Relaxed structures from a DFT study of these cases:
- MoO2Cl2 adsorbed on Ru(0001), with a quarter layer of O in hcp hollows (2×2)
- the reaction MoO2Cl2 → MoO2Cl* + Cl* on Ru(0001), with a quarter layer of O in hcp hollows (2×2)
- the reaction MoO2Cl2 → MoOCl2* + O* on Ru(0001), with a quarter layer of O in hcp hollows (2×2)

They can include metastable forms and reference structures, such as a clean host or a free molecule. Learned potentials proposed many of the starting structures, and made any amorphous part.

A slab (Cl2MoO6Ru64), relaxed in r2SCAN+rVV10 with the first 32 atoms held:
73
Lattice="10.788 0 0 -5.394 9.3427 0 0 0 25" pbc="T T F"
Ru 0 1.557 6
Ru 2.697 1.557 6
Ru 5.394 1.557 6
Ru 8.091 1.557 6
Ru -1.348 3.893 6
Ru 1.348 3.893 6
Ru 4.045 3.893 6
Ru 6.743 3.893 6
Ru -2.697 6.228 6
Ru 0 6.228 6
Ru 2.697 6.228 6
Ru 5.394 6.228 6
Ru -4.045 8.564 6
Ru -1.348 8.564 6
Ru 1.348 8.564 6
Ru 4.045 8.564 6
Ru 1.348 0.779 8.126
Ru 4.045 0.779 8.126
Ru 6.743 0.779 8.126
Ru 9.44 0.779 8.126
Ru 0 3.114 8.126
Ru 2.697 3.114 8.126
Ru 5.394 3.114 8.126
Ru 8.091 3.114 8.126
Ru -1.348 5.45 8.126
Ru 1.348 5.45 8.126
Ru 4.045 5.45 8.126
Ru 6.743 5.45 8.126
Ru -2.697 7.786 8.126
Ru 0 7.786 8.126
Ru 2.697 7.786 8.126
Ru 5.394 7.786 8.126
Ru -0.004 1.56 10.239
Ru 5.389 1.56 10.237
Ru -2.7 6.209 10.236
Ru 2.693 6.233 10.216
Ru -4.052 8.592 10.234
Ru -1.349 8.592 10.235
Ru 2.694 1.548 10.267
Ru 8.088 1.532 10.283
Ru -1.33 3.909 10.269
Ru 1.322 3.909 10.28
Ru 4.067 3.91 10.28
Ru 6.718 3.908 10.268
Ru -0.002 6.206 10.268
Ru 5.392 6.206 10.267
Ru 1.365 8.575 10.288
Ru 4.023 8.576 10.288
Ru 2.693 3.137 12.28
Ru 8.087 3.125 12.273
Ru -0.02 7.767 12.32
Ru 5.406 7.767 12.32
Ru -2.701 7.86 12.252
Ru 6.828 0.741 12.369
Ru 9.348 0.742 12.371
Ru 1.408 0.754 12.36
Ru 3.98 0.754 12.363
Ru -0.007 3.212 12.368
Ru 5.394 3.213 12.368
Ru -1.28 5.394 12.36
Ru 1.264 5.398 12.364
Ru 4.125 5.399 12.362
Ru 6.669 5.394 12.36
Ru 2.694 7.876 12.364
O -0.03 1.592 13.489
O 5.418 1.593 13.489
O 2.694 6.217 13.479
O -2.7 6.181 13.722
O -2.698 9.265 13.93
Cl -0.247 7.709 14.743
Cl 5.639 7.71 14.741
Mo -2.697 7.673 15.029
O -2.701 7.61 16.697

A slab (Cl2MoO6Ru64), relaxed in r2SCAN+rVV10 with the first 32 atoms held:
73
Lattice="10.788 0 0 -5.394 9.3427 0 0 0 25" pbc="T T F"
Ru 0 1.557 6
Ru 2.697 1.557 6
Ru 5.394 1.557 6
Ru 8.091 1.557 6
Ru -1.348 3.893 6
Ru 1.348 3.893 6
Ru 4.045 3.893 6
Ru 6.743 3.893 6
Ru -2.697 6.228 6
Ru 0 6.228 6
Ru 2.697 6.228 6
Ru 5.394 6.228 6
Ru -4.045 8.564 6
Ru -1.348 8.564 6
Ru 1.348 8.564 6
Ru 4.045 8.564 6
Ru 1.348 0.779 8.126
Ru 4.045 0.779 8.126
Ru 6.743 0.779 8.126
Ru 9.44 0.779 8.126
Ru 0 3.114 8.126
Ru 2.697 3.114 8.126
Ru 5.394 3.114 8.126
Ru 8.091 3.114 8.126
Ru -1.348 5.45 8.126
Ru 1.348 5.45 8.126
Ru 4.045 5.45 8.126
Ru 6.743 5.45 8.126
Ru -2.697 7.786 8.126
Ru 0 7.786 8.126
Ru 2.697 7.786 8.126
Ru 5.394 7.786 8.126
Ru -0.012 1.561 10.228
Ru 5.397 1.558 10.246
Ru -2.703 6.231 10.219
Ru 2.695 6.212 10.201
Ru 4.036 8.584 10.224
Ru 2.688 1.539 10.279
Ru 8.073 1.545 10.29
Ru -1.332 3.906 10.283
Ru 1.318 3.9 10.265
Ru 4.063 3.908 10.274
Ru 6.718 3.908 10.289
Ru -0.008 6.213 10.273
Ru 5.386 6.207 10.265
Ru -4.028 8.575 10.275
Ru -1.365 8.576 10.284
Ru 1.359 8.587 10.26
Ru 9.387 0.757 12.34
Ru 2.69 3.131 12.277
Ru 8.089 3.129 12.291
Ru 1.267 5.402 12.349
Ru -0.018 7.771 12.339
Ru 2.725 7.823 12.268
Ru 5.369 7.783 12.292
Ru 1.43 0.742 12.362
Ru 3.937 0.749 12.354
Ru -0.002 3.227 12.364
Ru 5.373 3.23 12.367
Ru -1.276 5.395 12.361
Ru 4.101 5.406 12.374
Ru 6.654 5.405 12.366
Ru -2.699 7.884 12.363
Ru 6.828 0.765 12.453
O 0.007 1.594 13.474
O 5.303 1.618 13.473
O -2.698 6.222 13.467
O 2.61 6.268 13.646
O 0.02 7.762 14.415
O 7.451 0.383 14.56
Cl 5.298 7.858 14.601
Mo 1.772 7.995 14.584
Cl 2.393 7.172 16.606

A slab (Cl2MoO6Ru64), relaxed in r2SCAN+rVV10 with the first 32 atoms held:
73
Lattice="10.788 0 0 -5.394 9.3427 0 0 0 25" pbc="T T F"
Ru 0 1.557 6
Ru 2.697 1.557 6
Ru 5.394 1.557 6
Ru 8.091 1.557 6
Ru -1.348 3.893 6
Ru 1.348 3.893 6
Ru 4.045 3.893 6
Ru 6.743 3.893 6
Ru -2.697 6.228 6
Ru 0 6.228 6
Ru 2.697 6.228 6
Ru 5.394 6.228 6
Ru -4.045 8.564 6
Ru -1.348 8.564 6
Ru 1.348 8.564 6
Ru 4.045 8.564 6
Ru 1.348 0.779 8.126
Ru 4.045 0.779 8.126
Ru 6.743 0.779 8.126
Ru 9.44 0.779 8.126
Ru 0 3.114 8.126
Ru 2.697 3.114 8.126
Ru 5.394 3.114 8.126
Ru 8.091 3.114 8.126
Ru -1.348 5.45 8.126
Ru 1.348 5.45 8.126
Ru 4.045 5.45 8.126
Ru 6.743 5.45 8.126
Ru -2.697 7.786 8.126
Ru 0 7.786 8.126
Ru 2.697 7.786 8.126
Ru 5.394 7.786 8.126
Ru -0.001 1.561 10.239
Ru 5.386 1.56 10.238
Ru -2.701 6.199 10.192
Ru 2.693 6.232 10.219
Ru -4.062 8.6 10.234
Ru -1.339 8.599 10.235
Ru 2.694 1.539 10.285
Ru 8.088 1.538 10.284
Ru -1.331 3.907 10.27
Ru 1.323 3.908 10.291
Ru 4.067 3.909 10.291
Ru 6.72 3.907 10.27
Ru -0.001 6.205 10.268
Ru 5.39 6.205 10.267
Ru 1.366 8.574 10.287
Ru 4.022 8.575 10.287
Ru -2.7 7.735 12.163
Ru 2.694 3.139 12.29
Ru 8.088 3.136 12.278
Ru -0.028 7.781 12.317
Ru 5.413 7.781 12.317
Ru 1.432 0.745 12.388
Ru 3.955 0.744 12.39
Ru 6.826 0.746 12.368
Ru 9.348 0.746 12.369
Ru -0.007 3.211 12.37
Ru 5.395 3.211 12.371
Ru -1.309 5.428 12.366
Ru 1.258 5.403 12.37
Ru 4.129 5.404 12.369
Ru 6.697 5.427 12.366
Ru 2.694 7.88 12.367
O -0.044 1.594 13.491
O 5.43 1.595 13.492
O 2.693 6.218 13.477
O -2.701 6.379 13.78
O 2.694 0.39 14.13
Cl -0.243 7.865 14.73
Cl 5.631 7.866 14.73
Mo -2.701 8.008 14.913
O -2.7 7.904 16.584

A slab (Cl2MoO6Ru64), relaxed in r2SCAN+rVV10 with the first 32 atoms held:
73
Lattice="10.788 0 0 -5.394 9.3427 0 0 0 25" pbc="T T F"
Ru 0 1.557 6
Ru 2.697 1.557 6
Ru 5.394 1.557 6
Ru 8.091 1.557 6
Ru -1.348 3.893 6
Ru 1.348 3.893 6
Ru 4.045 3.893 6
Ru 6.743 3.893 6
Ru -2.697 6.228 6
Ru 0 6.228 6
Ru 2.697 6.228 6
Ru 5.394 6.228 6
Ru -4.045 8.564 6
Ru -1.348 8.564 6
Ru 1.348 8.564 6
Ru 4.045 8.564 6
Ru 1.348 0.779 8.126
Ru 4.045 0.779 8.126
Ru 6.743 0.779 8.126
Ru 9.44 0.779 8.126
Ru 0 3.114 8.126
Ru 2.697 3.114 8.126
Ru 5.394 3.114 8.126
Ru 8.091 3.114 8.126
Ru -1.348 5.45 8.126
Ru 1.348 5.45 8.126
Ru 4.045 5.45 8.126
Ru 6.743 5.45 8.126
Ru -2.697 7.786 8.126
Ru 0 7.786 8.126
Ru 2.697 7.786 8.126
Ru 5.394 7.786 8.126
Ru -0.009 1.568 10.215
Ru 5.392 1.569 10.227
Ru -2.701 6.228 10.229
Ru 5.414 6.221 10.23
Ru 4.028 8.587 10.247
Ru 2.683 1.55 10.277
Ru 8.088 1.534 10.281
Ru -1.326 3.901 10.275
Ru 1.327 3.903 10.268
Ru 4.059 3.897 10.269
Ru 6.711 3.911 10.276
Ru -0.01 6.218 10.25
Ru 2.7 6.22 10.251
Ru -4.04 8.579 10.289
Ru -1.368 8.577 10.273
Ru 1.356 8.58 10.255
Ru 3.949 0.718 12.343
Ru 6.84 0.702 12.348
Ru 2.69 3.139 12.319
Ru 8.079 3.116 12.307
Ru -1.281 5.416 12.33
Ru 1.276 5.461 12.344
Ru 0.018 7.78 12.267
Ru 2.726 7.829 12.314
Ru 5.352 7.773 12.272
Ru 1.41 0.736 12.362
Ru 9.373 0.762 12.356
Ru -0.02 3.2 12.352
Ru 5.398 3.186 12.387
Ru 6.712 5.427 12.402
Ru 4.068 5.471 12.364
Ru -2.691 7.906 12.355
O 5.374 1.454 13.446
O -0.009 1.572 13.502
O -2.617 6.323 13.482
O 3.852 6.864 13.911
Cl 6.832 3.855 14.315
O 1.232 5.75 14.458
Cl 2.843 3.059 14.759
Mo 2.937 5.437 14.819
O 3.453 5.59 16.42

A slab (Cl2MoO6Ru64), relaxed in r2SCAN+rVV10 with the first 32 atoms held:
73
Lattice="10.788 0 0 -5.394 9.3427 0 0 0 25" pbc="T T F"
Ru 0 1.557 6
Ru 2.697 1.557 6
Ru 5.394 1.557 6
Ru 8.091 1.557 6
Ru -1.348 3.893 6
Ru 1.348 3.893 6
Ru 4.045 3.893 6
Ru 6.743 3.893 6
Ru -2.697 6.228 6
Ru 0 6.228 6
Ru 2.697 6.228 6
Ru 5.394 6.228 6
Ru -4.045 8.564 6
Ru -1.348 8.564 6
Ru 1.348 8.564 6
Ru 4.045 8.564 6
Ru 1.348 0.779 8.126
Ru 4.045 0.779 8.126
Ru 6.743 0.779 8.126
Ru 9.44 0.779 8.126
Ru 0 3.114 8.126
Ru 2.697 3.114 8.126
Ru 5.394 3.114 8.126
Ru 8.091 3.114 8.126
Ru -1.348 5.45 8.126
Ru 1.348 5.45 8.126
Ru 4.045 5.45 8.126
Ru 6.743 5.45 8.126
Ru -2.697 7.786 8.126
Ru 0 7.786 8.126
Ru 2.697 7.786 8.126
Ru 5.394 7.786 8.126
Ru -0.003 1.559 10.221
Ru 5.391 1.56 10.222
Ru -2.701 6.23 10.221
Ru 2.684 6.236 10.2
Ru 2.691 1.535 10.286
Ru 8.089 1.529 10.282
Ru -1.325 3.908 10.282
Ru 1.325 3.907 10.273
Ru 4.066 3.91 10.26
Ru 6.722 3.905 10.278
Ru -0.01 6.205 10.275
Ru 5.389 6.202 10.261
Ru -4.029 8.581 10.285
Ru -1.373 8.579 10.285
Ru 1.365 8.585 10.275
Ru 4.022 8.578 10.273
Ru 2.701 3.141 12.315
Ru 8.092 3.113 12.281
Ru 4.1 5.419 12.333
Ru 0.002 7.785 12.278
Ru 5.374 7.77 12.315
Ru 1.425 0.735 12.368
Ru 3.966 0.726 12.365
Ru 6.825 0.727 12.372
Ru 9.352 0.738 12.365
Ru -0.008 3.21 12.365
Ru 5.41 3.197 12.357
Ru -1.263 5.404 12.371
Ru 1.265 5.417 12.36
Ru 6.679 5.395 12.358
Ru -2.69 7.881 12.364
Ru 2.685 7.874 12.36
O -0.005 1.56 13.482
O 5.4 1.552 13.48
O -2.689 6.226 13.48
O 2.688 6.234 13.584
Cl 2.825 3.339 14.734
Cl 5.265 7.566 14.734
Mo 4.215 5.354 15.077
O 5.602 4.555 15.599
O 3.332 5.863 16.425

A slab (Cl2MoO6Ru64), relaxed in r2SCAN+rVV10 with the first 32 atoms held:
73
Lattice="10.788 0 0 -5.394 9.3427 0 0 0 25" pbc="T T F"
Ru 0 1.557 6
Ru 2.697 1.557 6
Ru 5.394 1.557 6
Ru 8.091 1.557 6
Ru -1.348 3.893 6
Ru 1.348 3.893 6
Ru 4.045 3.893 6
Ru 6.743 3.893 6
Ru -2.697 6.228 6
Ru 0 6.228 6
Ru 2.697 6.228 6
Ru 5.394 6.228 6
Ru -4.045 8.564 6
Ru -1.348 8.564 6
Ru 1.348 8.564 6
Ru 4.045 8.564 6
Ru 1.348 0.779 8.126
Ru 4.045 0.779 8.126
Ru 6.743 0.779 8.126
Ru 9.44 0.779 8.126
Ru 0 3.114 8.126
Ru 2.697 3.114 8.126
Ru 5.394 3.114 8.126
Ru 8.091 3.114 8.126
Ru -1.348 5.45 8.126
Ru 1.348 5.45 8.126
Ru 4.045 5.45 8.126
Ru 6.743 5.45 8.126
Ru -2.697 7.786 8.126
Ru 0 7.786 8.126
Ru 2.697 7.786 8.126
Ru 5.394 7.786 8.126
Ru -0.007 1.564 10.223
Ru 5.386 1.555 10.216
Ru -2.698 6.226 10.227
Ru 2.69 6.226 10.226
Ru 2.692 1.533 10.272
Ru 8.085 1.533 10.265
Ru -1.339 3.913 10.264
Ru 1.324 3.905 10.282
Ru 4.063 3.898 10.262
Ru 6.719 3.896 10.271
Ru -0.006 6.203 10.267
Ru 5.391 6.205 10.265
Ru -4.025 8.573 10.251
Ru -1.372 8.582 10.281
Ru 1.367 8.583 10.278
Ru 4.02 8.576 10.261
Ru 1.402 0.719 12.343
Ru 2.701 3.125 12.331
Ru 8.106 3.109 12.271
Ru 4.151 5.405 12.339
Ru 6.643 5.396 12.345
Ru -0.006 7.788 12.298
Ru 5.393 7.801 12.26
Ru 3.964 0.724 12.364
Ru 6.818 0.74 12.364
Ru 9.347 0.74 12.361
Ru -0.013 3.157 12.38
Ru 5.406 3.2 12.356
Ru -1.305 5.414 12.407
Ru 1.282 5.433 12.399
Ru -2.72 7.891 12.351
Ru 2.717 7.897 12.352
O 5.388 1.542 13.481
O -2.81 6.256 13.472
O 2.796 6.262 13.453
O -0.007 1.518 13.667
Cl -0.01 6.428 14.301
O 2.793 3.328 14.373
Mo 1.217 2.618 14.809
O 0.362 3.665 15.803
Cl 1.707 0.704 15.957

A slab (Cl2MoO6Ru64, net moment 0.7 μB), relaxed in r2SCAN+rVV10 with the first 32 atoms held:
73
Lattice="10.788 0 0 -5.394 9.3427 0 0 0 25" pbc="T T F"
Ru 0 1.557 6
Ru 2.697 1.557 6
Ru 5.394 1.557 6
Ru 8.091 1.557 6
Ru -1.348 3.893 6
Ru 1.348 3.893 6
Ru 4.045 3.893 6
Ru 6.743 3.893 6
Ru -2.697 6.228 6
Ru 0 6.228 6
Ru 2.697 6.228 6
Ru 5.394 6.228 6
Ru -4.045 8.564 6
Ru -1.348 8.564 6
Ru 1.348 8.564 6
Ru 4.045 8.564 6
Ru 1.348 0.779 8.126
Ru 4.045 0.779 8.126
Ru 6.743 0.779 8.126
Ru 9.44 0.779 8.126
Ru 0 3.114 8.126
Ru 2.697 3.114 8.126
Ru 5.394 3.114 8.126
Ru 8.091 3.114 8.126
Ru -1.348 5.45 8.126
Ru 1.348 5.45 8.126
Ru 4.045 5.45 8.126
Ru 6.743 5.45 8.126
Ru -2.697 7.786 8.126
Ru 0 7.786 8.126
Ru 2.697 7.786 8.126
Ru 5.394 7.786 8.126
Ru -0.004 1.561 10.239
Ru 5.388 1.56 10.237
Ru -2.701 6.201 10.192
Ru 2.693 6.231 10.219
Ru -4.06 8.598 10.234
Ru -1.34 8.598 10.235
Ru 2.693 1.537 10.286
Ru 8.088 1.537 10.284
Ru -1.329 3.906 10.271
Ru 1.323 3.907 10.291
Ru 4.067 3.908 10.291
Ru 6.718 3.906 10.271
Ru 0 6.204 10.269
Ru 5.389 6.204 10.268
Ru 1.366 8.574 10.287
Ru 4.022 8.574 10.287
Ru -2.7 7.735 12.166
Ru 2.695 3.137 12.291
Ru 8.088 3.133 12.279
Ru -0.026 7.779 12.313
Ru 5.412 7.779 12.313
Ru 1.436 0.742 12.391
Ru 3.951 0.741 12.392
Ru 6.826 0.745 12.367
Ru 9.348 0.745 12.368
Ru -0.007 3.21 12.369
Ru 5.395 3.211 12.37
Ru -1.308 5.426 12.366
Ru 1.258 5.401 12.37
Ru 4.129 5.402 12.369
Ru 6.696 5.425 12.366
Ru 2.694 7.879 12.366
O -0.045 1.591 13.489
O 5.431 1.592 13.489
O 2.693 6.217 13.476
O -2.701 6.364 13.766
O 2.694 0.406 14.115
Cl -0.235 7.859 14.733
Cl 5.622 7.859 14.732
Mo -2.701 8.01 14.918
O -2.7 7.905 16.588

A slab (Cl2MoO6Ru64), relaxed in r2SCAN+rVV10 with the first 32 atoms held:
73
Lattice="10.788 0 0 -5.394 9.3427 0 0 0 25" pbc="T T F"
Ru 0 1.557 6
Ru 2.697 1.557 6
Ru 5.394 1.557 6
Ru 8.091 1.557 6
Ru -1.348 3.893 6
Ru 1.348 3.893 6
Ru 4.045 3.893 6
Ru 6.743 3.893 6
Ru -2.697 6.228 6
Ru 0 6.228 6
Ru 2.697 6.228 6
Ru 5.394 6.228 6
Ru -4.045 8.564 6
Ru -1.348 8.564 6
Ru 1.348 8.564 6
Ru 4.045 8.564 6
Ru 1.348 0.779 8.126
Ru 4.045 0.779 8.126
Ru 6.743 0.779 8.126
Ru 9.44 0.779 8.126
Ru 0 3.114 8.126
Ru 2.697 3.114 8.126
Ru 5.394 3.114 8.126
Ru 8.091 3.114 8.126
Ru -1.348 5.45 8.126
Ru 1.348 5.45 8.126
Ru 4.045 5.45 8.126
Ru 6.743 5.45 8.126
Ru -2.697 7.786 8.126
Ru 0 7.786 8.126
Ru 2.697 7.786 8.126
Ru 5.394 7.786 8.126
Ru -0.012 1.564 10.219
Ru 5.395 1.567 10.222
Ru 4.054 3.896 10.248
Ru -2.698 6.223 10.229
Ru 5.4 6.211 10.238
Ru 2.692 1.542 10.288
Ru 8.09 1.533 10.272
Ru -1.326 3.908 10.269
Ru 1.328 3.893 10.257
Ru 6.73 3.909 10.275
Ru -0.001 6.216 10.263
Ru 2.686 6.231 10.267
Ru -4.037 8.579 10.291
Ru -1.363 8.578 10.28
Ru 1.355 8.581 10.263
Ru 4.036 8.585 10.26
Ru 6.817 0.769 12.343
Ru 2.699 3.146 12.273
Ru 8.088 3.122 12.273
Ru 5.392 3.168 12.336
Ru -1.271 5.391 12.338
Ru 1.326 5.398 12.346
Ru 4.074 5.425 12.296
Ru -0.014 7.794 12.308
Ru 2.709 7.849 12.329
Ru 5.367 7.758 12.291
Ru 1.421 0.744 12.374
Ru 3.952 0.748 12.371
Ru 9.364 0.761 12.352
Ru -0.018 3.194 12.353
Ru 6.674 5.401 12.407
Ru -2.699 7.894 12.359
O 5.39 1.55 13.5
O -0.005 1.564 13.5
O -2.616 6.255 13.473
Cl 5.227 6.287 14.277
O -0.123 7.809 14.395
O 2.707 7.94 14.436
O 1.404 5.383 14.451
Mo 1.323 7.041 15.04
Cl 1.293 7.069 17.296

A slab (Cl2MoO6Ru64), relaxed in r2SCAN+rVV10 with the first 32 atoms held:
73
Lattice="10.788 0 0 -5.394 9.3427 0 0 0 25" pbc="T T F"
Ru 0 1.557 6
Ru 2.697 1.557 6
Ru 5.394 1.557 6
Ru 8.091 1.557 6
Ru -1.348 3.893 6
Ru 1.348 3.893 6
Ru 4.045 3.893 6
Ru 6.743 3.893 6
Ru -2.697 6.228 6
Ru 0 6.228 6
Ru 2.697 6.228 6
Ru 5.394 6.228 6
Ru -4.045 8.564 6
Ru -1.348 8.564 6
Ru 1.348 8.564 6
Ru 4.045 8.564 6
Ru 1.348 0.779 8.126
Ru 4.045 0.779 8.126
Ru 6.743 0.779 8.126
Ru 9.44 0.779 8.126
Ru 0 3.114 8.126
Ru 2.697 3.114 8.126
Ru 5.394 3.114 8.126
Ru 8.091 3.114 8.126
Ru -1.348 5.45 8.126
Ru 1.348 5.45 8.126
Ru 4.045 5.45 8.126
Ru 6.743 5.45 8.126
Ru -2.697 7.786 8.126
Ru 0 7.786 8.126
Ru 2.697 7.786 8.126
Ru 5.394 7.786 8.126
Ru 8.088 1.532 10.249
Ru -0.008 1.555 10.224
Ru 1.34 3.883 10.246
Ru -2.694 6.237 10.247
Ru 1.356 8.582 10.207
Ru 4.056 8.559 10.243
Ru 2.697 1.529 10.275
Ru 5.391 1.553 10.253
Ru -1.331 3.912 10.255
Ru 4.054 3.913 10.262
Ru 6.723 3.911 10.271
Ru -0.006 6.211 10.261
Ru 2.696 6.229 10.259
Ru 5.386 6.216 10.275
Ru -4.033 8.578 10.286
Ru -1.352 8.567 10.29
Ru 9.352 0.739 12.322
Ru 6.849 0.754 12.323
Ru 2.684 3.107 12.296
Ru 8.108 3.102 12.258
Ru -0.037 3.188 12.328
Ru 5.406 3.193 12.347
Ru 1.286 5.348 12.319
Ru -1.287 5.404 12.344
Ru 0.073 7.766 12.303
Ru 5.356 7.801 12.291
Ru 2.708 7.869 12.316
Ru 1.399 0.729 12.426
Ru 3.976 0.718 12.409
Ru 6.703 5.429 12.38
Ru -2.684 7.85 12.351
Ru 4.06 5.467 12.451
O 5.475 1.526 13.445
O -0.123 1.579 13.485
O -2.636 6.261 13.509
O 1.494 8.041 14.019
Cl 2.681 1.744 14.322
Cl 5.386 4.642 14.308
O 1.37 5.166 14.405
Mo 2.533 6.528 14.513
O 3.554 6.67 15.859
